Crystal record: Fe7Ge (I4/mmm)

Fe7Ge was modelled from Fe7Si (I4/mmm; itself a constructed crystal) by replacing Si by Sn, then replacing Sn by Ge.

Method
We optimised the atoms and lattice with plane-wave r2SCAN in VASP, keeping the symmetry. We then ran PBEsol+SOC (VASP) on the result. For comparison we relaxed it with PBEsol (VASP) and the machine-learned potential PET-OMat-S.

Computing times, on virtual CPUs of a shared Intel Xeon server
Method | k-points | One run
r2SCAN (VASP) | 9×9×9 | not given
r2SCAN (GPAW) | 9×9×9 | 9.6 min on 8 CPUs
PBEsol (VASP) | 9×9×9 | not given
PBEsol+SOC (VASP) | 9×9×9 | not given
TPSS (VASP) | 9×9×9 | not given
TASK (VASP) | 9×9×9 | not given
RPA@PBEsol (VASP) | n/a | not given
PET-OMat-S | n/a | under 1 s on 1 CPU
PBEsol+DMFT (w2dynamics) | 10×10×10 | not given
One run is the wall time to compute the 8-atom cell from scratch, at fixed geometry with those k-points, plus any analysis of its bands, orbitals and charges, which differs between methods. The RPA's time for a cell covers about twenty starts of its program, on the primitive cell and several k-meshes, which count as one run. DMFT's k-points and times are for primitive cells, which can have fewer atoms, and one run covers its bands and all the iterations of its loop.

r2SCAN tends to overstate a metal's moments. The density of states is a broadened average over interpolated bands, and can be 20% or more from the value at the Fermi level itself. The spins were started parallel, and another order may lie lower.

Structure
The crystal is tetragonal (I4/mmm). Its primitive cell in fractional coordinates:
a, b, c = 4.076, 4.076, 6.402 Å; α, β, γ = 108.56°, 71.44°, 90°
Ge 0.5 0.5 0
Fe 0 0 0
Fe 0.2516 0.7484 0.4967
Fe 0.7484 0.2516 0.5033
Fe 0.6281 0.8719 0.7437
Fe 0.3719 0.1281 0.2563
Fe 0.1281 0.3719 0.7437
Fe 0.8719 0.6281 0.2563

Stability
At 0 K, PET-OMat-S finds no imaginary vibration in a supercell of 64 atoms. The RPA's numerical error is about 5 meV per atom in a crystal with a clear gap and 15 in one without (40 in a magnetic metal), or at times three times that, so it doesn't resolve smaller differences. Its formation energies count from magnetic elements whose own energies can be 0.1 to 0.2 eV per atom off. In RPA@PBEsol (VASP), at the r2SCAN geometry and so with some strain energy, this crystal's formation energy from the elements is −0.072 eV/atom.

Properties
Property | Method and value
Formation energy (eV/atom) | r2SCAN gives −0.055, PBEsol gives −0.078, PET-OMat-S gives −0.053
Spin moment per atom (μB) | r2SCAN gives 2.25, PBEsol gives 1.82, PBEsol+SOC gives 1.99
Volume per atom (Å³) | r2SCAN gives 11.87, PBEsol gives 11.12, PET-OMat-S gives 11.65
Bulk modulus (GPa) | PET-OMat-S gives 136
Density of states at E_F (states/eV per atom) | r2SCAN gives 0.48, PBEsol gives 1.00, PBEsol+SOC gives 0.89

It has no band gap in r2SCAN, and the states at the Fermi level are mainly Fe d. Dynamical mean-field theory (PBEsol+DMFT in w2dynamics; U = 6.6 eV and J = 0.82 eV on Fe d) describes the paramagnet at 600 K. Such results depend on U and J. The paramagnet is a bad metal, in which d electrons of Fe scatter too strongly to form quasiparticles, so it has no mass enhancement. It has unscreened d moments of up to 2.4 μB.